Relaxed surfaces of N2C2Be7 (Fd-3m)

Miller indices refer to the conventional cell with roughly a = 8.4 Å. A slab's termination, or an adsorbate's site, needn't be the most stable one. Unless it was free, the lattice is the bulk crystal's, which may come from another functional.

A (111) slab (42 Be, 12 C and 12 N atoms), relaxed in r2SCAN with the first 22 atoms held:
66
Lattice="5.9328 0 0 -2.9664 5.1379 0 0 0 26.7412" pbc="T T F"
Be 1.483 2.569 11.632
Be -1.483 2.679 11.554
Be -2.871 5.083 11.554
Be -0.095 5.083 11.554
C 0 1.713 12.237
C 2.966 1.713 12.237
N -1.483 4.282 12.237
C 1.483 4.282 12.237
Be 4.45 0.856 12.843
Be 1.483 0.746 12.921
Be -0.095 3.48 12.921
Be 3.062 3.48 12.921
Be 0.095 1.768 14.132
Be 2.871 1.768 14.132
Be 1.483 4.172 14.132
N 1.483 0.856 14.659
C 4.45 0.856 14.659
N 0 3.425 14.659
N 2.966 3.425 14.659
Be -1.483 2.679 15.187
Be -2.871 5.083 15.187
Be -0.095 5.083 15.187
Be 0.032 1.731 6.809
Be 2.935 1.731 6.809
Be 1.483 4.245 6.809
Be -1.483 4.282 6.919
N 4.45 0.856 7.183
C 1.483 0.851 7.361
C -0.005 3.428 7.361
C 2.971 3.428 7.361
Be 3.052 0.049 8.037
Be 5.847 0.049 8.037
Be 4.45 2.47 8.037
Be 1.483 2.569 8.043
Be 1.483 0.73 9.327
Be -0.11 3.489 9.327
Be 3.076 3.489 9.327
N 2.976 0.005 9.773
N 5.923 0.005 9.773
C 1.483 2.569 9.799
N 4.45 2.558 9.773
Be -0.097 1.656 10.37
Be 3.064 1.656 10.37
Be 1.483 4.394 10.37
Be 1.483 0.95 16.448
Be 0.081 3.379 16.448
Be 2.885 3.379 16.448
Be 4.45 0.856 16.508
C -1.483 2.576 17.066
N 1.483 2.569 17.074
C -2.96 5.134 17.066
C -0.006 5.134 17.066
Be 0.071 1.753 17.775
Be 2.896 1.753 17.775
Be 1.483 4.2 17.775
Be -1.483 4.282 17.771
Be 3.122 0.09 19.217
Be 5.777 0.09 19.217
Be 4.45 2.389 19.217
N 0.027 1.728 19.503
N 2.939 1.728 19.503
N 1.483 4.25 19.503
C -1.483 4.282 19.667
Be 1.483 1.054 19.885
Be 0.171 3.327 19.885
Be 2.795 3.327 19.885

A (211) slab (84 Be, 24 C and 24 N atoms), relaxed in r2SCAN:
132
Lattice="5.9328 0 0 0 14.5322 0 0 0 23.6958" pbc="T T F"
Be 2.742 8.87 6.133
Be 3.213 5.604 6.645
C 3.002 7.355 6.609
Be 2.832 11.471 6.581
Be 5.007 13.08 6.702
N 0.025 14.23 6.704
N 4.328 4.564 7.186
Be 5.859 4.735 7.277
C 4.313 11.753 7.425
C 1.573 4.886 7.491
Be 1.688 6.612 7.543
Be 1.482 10.143 7.542
Be 1.18 13.581 7.474
Be 4.469 3.006 7.592
Be 1.418 3.146 7.723
N 1.558 11.896 7.658
Be 4.39 10.026 7.787
Be 5.572 0.671 7.893
Be 3.267 7.973 8.248
Be 5.896 11.446 8.207
Be 3.087 4.321 8.308
C 2.916 2.378 8.417
C 5.917 2.351 8.38
N 0.05 9.67 8.381
Be 3.018 0.633 8.517
Be 2.968 11.426 8.54
Be 5.71 8.03 8.619
N 2.87 9.671 8.555
N 1.593 14.346 9.093
Be 1.374 1.628 9.223
C 1.327 7.214 9.208
C 4.418 0.003 9.339
Be 4.476 1.838 9.331
Be 1.367 5.264 9.322
N 4.404 7.343 9.317
Be 1.523 8.975 9.313
Be 1.51 12.621 9.336
Be 4.443 12.756 9.269
Be 5.684 6.452 9.9
Be 3.021 6.579 9.943
Be 0.112 3.208 10.013
Be 0.077 14.051 10.049
Be 2.788 3.103 10.13
N 2.941 4.841 10.065
Be 5.847 10.22 10.091
C 5.903 12.097 10.107
N 5.896 4.859 10.199
Be 3.022 10.192 10.199
C 2.986 12.073 10.21
Be 2.906 13.948 10.191
Be 4.425 4.337 10.768
N 1.458 2.392 10.942
Be 4.422 7.95 10.879
C 4.402 2.422 10.997
Be 1.389 7.804 11.03
C 1.44 9.655 11.018
N 4.447 9.696 11.01
Be 4.435 0.51 11.129
Be 1.438 11.465 11.063
Be 4.438 11.408 11.166
Be 0.09 1.759 11.691
Be 2.82 5.378 11.712
N 5.93 0.019 11.811
Be 2.821 1.691 11.76
Be 0.054 5.428 11.755
C 2.903 7.248 11.786
C 5.869 7.284 11.91
Be 3.02 9.104 11.941
Be 5.787 12.841 11.936
N 2.964 14.513 11.885
Be 5.786 9.154 11.984
Be 3.056 12.774 12.005
Be 1.472 3.124 12.53
Be 4.404 3.068 12.633
Be 1.468 14.023 12.567
N 1.481 4.837 12.686
C 4.407 4.877 12.678
Be 4.355 6.728 12.666
C 1.435 12.11 12.699
Be 1.456 6.582 12.817
N 4.424 12.141 12.754
Be 1.458 10.195 12.928
Be 5.872 0.585 13.505
C 0.019 2.459 13.486
Be 0.056 4.341 13.497
N 2.929 9.673 13.497
Be 3.043 0.481 13.647
C 2.937 2.435 13.589
Be 2.881 4.312 13.605
N 5.908 9.691 13.631
Be 5.755 11.429 13.566
Be 3.078 11.325 13.683
Be 0.054 7.953 13.753
Be 2.718 8.08 13.795
Be 1.476 1.776 14.427
Be 4.476 1.911 14.36
Be 4.489 5.557 14.383
N 1.438 7.19 14.379
Be 4.334 9.268 14.373
Be 1.51 12.694 14.365
C 1.452 14.529 14.356
C 4.294 7.319 14.487
Be 4.34 12.904 14.473
N 4.559 0.187 14.603
N 5.836 4.861 15.141
Be 2.743 6.502 15.077
Be 0.002 3.106 15.156
Be 0.052 13.9 15.179
N 3.016 4.862 15.314
C 2.951 12.182 15.315
C 5.882 12.154 15.279
Be 0.3 6.56 15.448
Be 0.121 10.211 15.388
Be 2.929 3.087 15.489
Be 2.606 13.861 15.803
Be 1.424 4.506 15.909
N 4.524 2.636 16.038
Be 4.384 11.386 15.972
Be 1.502 11.527 16.104
Be 4.146 0.952 16.222
Be 4.448 4.39 16.154
Be 4.654 7.92 16.153
C 4.54 9.646 16.205
C 1.347 2.779 16.271
Be 2.892 9.797 16.419
N 1.362 9.968 16.509
N 2.991 0.303 16.992
Be 2.04 1.453 16.994
Be 5.798 3.061 17.115
C 0.035 7.178 17.086
Be 0.246 8.928 17.051
Be 5.709 5.662 17.563

A (331) slab (84 Be, 24 C and 24 N atoms), relaxed in r2SCAN with the first 48 atoms held:
132
Lattice="5.9328 0 0 2.9664 12.9301 0 0 0 24.6115" pbc="T T F"
Be 2.871 10.23 10.202
Be 6.028 10.23 10.202
Be 4.45 1.701 10.591
Be 1.483 1.832 10.56
Be 3.062 8.188 10.683
Be 5.837 8.188 10.683
C 2.966 0.681 10.831
C 5.933 0.681 10.831
N 4.45 7.146 10.831
C 7.416 7.146 10.831
Be 3.062 6.103 10.979
Be 5.837 6.103 10.979
Be 7.416 12.459 11.103
Be 4.45 12.59 11.072
Be 2.871 4.061 11.46
Be 6.028 4.061 11.46
Be 4.45 10.417 11.584
N 1.483 3.062 11.794
C 4.45 3.062 11.794
N 2.966 9.527 11.794
N 5.933 9.527 11.794
Be 7.416 8.638 12.003
Be 2.871 2.063 12.127
Be 6.028 2.063 12.127
Be 1.483 6.465 12.515
Be 4.45 6.596 12.485
Be 3.062 0.022 12.608
Be 5.837 0.022 12.608
C 2.966 5.444 12.756
C 5.933 5.444 12.756
C 4.45 11.909 12.756
N 7.416 11.909 12.756
Be 2.871 10.867 12.904
Be 6.028 10.867 12.904
Be 1.483 4.292 13.028
Be 4.45 4.423 12.997
Be 3.062 8.825 13.385
Be 5.837 8.825 13.385
Be 4.45 2.251 13.509
N 2.966 1.361 13.718
N 5.933 1.361 13.718
N 4.45 7.826 13.718
C 7.416 7.826 13.718
Be 1.483 0.471 13.928
Be 3.062 6.827 14.052
Be 5.837 6.827 14.052
Be 4.45 11.229 14.44
Be 7.416 11.36 14.409
Be 4.45 5.057 6.737
Be 1.483 5.076 6.855
C 2.966 4.115 7.028
C 5.933 4.115 7.028
N 7.416 10.547 6.981
C 4.45 10.72 6.955
Be 2.804 11.648 6.98
Be 6.095 11.648 6.98
Be 3.008 9.722 7.148
Be 5.891 9.722 7.148
Be 1.483 3.14 7.203
Be 4.45 3.194 7.286
N 4.45 6.53 7.794
Be 2.947 7.39 7.752
Be 5.953 7.39 7.752
Be 4.45 0.702 7.921
C 1.483 6.453 7.965
Be 4.45 12.223 8.042
N 5.965 12.921 7.99
N 8.866 12.921 7.99
Be 3.063 5.427 8.268
Be 5.836 5.427 8.268
Be 7.416 9.982 8.612
Be 2.858 3.407 8.747
Be 6.041 3.407 8.747
Be 4.45 9.941 8.667
C 4.45 2.337 8.825
N 1.483 2.376 8.841
C 2.976 8.838 8.802
C 5.923 8.838 8.802
Be 2.845 1.333 9.01
Be 6.054 1.333 9.01
Be 4.45 7.743 9.134
Be 7.416 7.832 9.161
Be 2.896 12.213 9.565
Be 6.003 12.213 9.565
Be 1.483 5.608 9.69
N 2.977 4.764 9.871
N 5.922 4.764 9.871
C 4.45 11.207 9.888
N 7.416 11.191 9.865
Be 4.45 3.884 10.09
Be 2.886 4.762 14.527
Be 6.013 4.762 14.527
C 4.45 3.733 14.643
N 1.483 3.743 14.661
C 2.954 10.224 14.65
C 5.945 10.224 14.65
Be 2.849 2.679 14.791
Be 6.05 2.679 14.791
Be 4.45 9.18 15.03
Be 7.416 9.195 14.965
Be 3.058 0.61 15.308
Be 5.841 0.61 15.308
Be 7.416 6.958 15.494
C 4.45 12.646 15.59
N 2.969 6.08 15.671
N 5.93 6.08 15.671
N 7.416 12.609 15.724
Be 4.45 5.254 15.887
Be 2.985 11.58 16.043
Be 5.914 11.58 16.043
Be 1.483 3.126 16.348
Be 4.45 3.072 16.286
C 2.969 2.031 16.583
C 5.93 2.031 16.583
Be 3.141 7.519 16.555
Be 5.758 7.519 16.555
N 4.45 8.513 16.612
Be 1.483 1.069 16.654
Be 4.45 1.056 16.74
C 7.416 8.293 16.667
Be 2.929 9.445 16.803
Be 5.97 9.445 16.803
Be 2.797 5.233 17.173
Be 6.103 5.233 17.173
C 4.45 4.464 17.536
N 1.483 4.276 17.595
N 2.964 10.889 17.615
N 5.936 10.889 17.615
Be 3.009 3.373 17.76
Be 5.89 3.373 17.76
Be 7.416 10.92 17.944
Be 4.45 11.016 17.898

A (110) slab (56 Be, 16 C and 16 N atoms), relaxed in r2SCAN with the first 44 atoms held:
88
Lattice="5.9328 0 0 0 8.3902 0 0 0 23.8976" pbc="T T F"
C 0 0 9.676
C 2.966 0 9.676
Be 4.45 1.049 9.676
Be 1.483 1.184 9.676
Be 4.45 3.281 9.676
N 0 4.195 9.676
N 2.966 4.195 9.676
Be 1.483 5.109 9.676
Be 4.45 7.207 9.676
Be 1.483 7.341 9.676
Be 0.095 3.146 11.064
Be 2.871 3.146 11.064
Be 3.062 5.244 11.064
Be 5.837 5.244 11.064
N 1.483 2.098 11.16
C 4.45 2.098 11.16
C 1.483 6.293 11.16
N 4.45 6.293 11.16
Be 0.095 1.049 11.255
Be 2.871 1.049 11.255
Be 3.062 7.341 11.255
Be 5.837 7.341 11.255
N 0 0 12.643
N 2.966 0 12.643
Be 4.45 0.914 12.643
Be 1.483 3.012 12.643
Be 4.45 3.146 12.643
C 0 4.195 12.643
C 2.966 4.195 12.643
Be 1.483 5.244 12.643
Be 4.45 5.379 12.643
Be 1.483 7.476 12.643
Be 0.095 1.049 14.031
Be 2.871 1.049 14.031
Be 3.062 7.341 14.031
Be 5.837 7.341 14.031
N 1.483 2.098 14.126
C 4.45 2.098 14.126
C 1.483 6.293 14.126
N 4.45 6.293 14.126
Be 0.095 3.146 14.221
Be 2.871 3.146 14.221
Be 3.062 5.244 14.221
Be 5.837 5.244 14.221
Be 4.45 0.072 6.383
Be 1.483 8.318 6.383
N 0 0 6.701
N 2.966 0 6.701
Be 1.483 3.215 6.733
Be 4.45 5.176 6.733
C 0 4.195 6.782
C 2.966 4.195 6.782
Be 4.45 3.211 6.864
Be 1.483 5.179 6.864
Be 2.976 1.095 7.987
Be 5.923 1.095 7.987
Be 0.01 7.295 7.987
Be 2.957 7.295 7.987
N 1.483 2.084 8.141
N 4.45 6.306 8.141
C 4.45 2.16 8.256
Be 0.109 3.148 8.296
Be 2.857 3.148 8.296
Be 3.076 5.242 8.296
Be 5.823 5.242 8.296
C 1.483 6.23 8.256
Be 1.483 1.148 15.631
Be 4.45 1.073 15.585
Be 4.45 3.31 15.634
Be 1.483 5.08 15.634
Be 4.45 7.243 15.631
Be 1.483 7.317 15.585
C 0 0 15.697
C 2.966 0 15.697
N 0 4.195 15.663
N 2.966 4.195 15.663
Be 0.17 3.047 16.892
Be 2.796 3.047 16.892
Be 3.136 5.343 16.892
Be 5.763 5.343 16.892
Be 3.002 1.156 17.128
Be 5.897 1.156 17.128
N 1.483 2.024 17.104
C 4.45 2.212 17.102
C 1.483 6.178 17.102
N 4.45 6.366 17.104
Be 0.036 7.234 17.128
Be 2.931 7.234 17.128
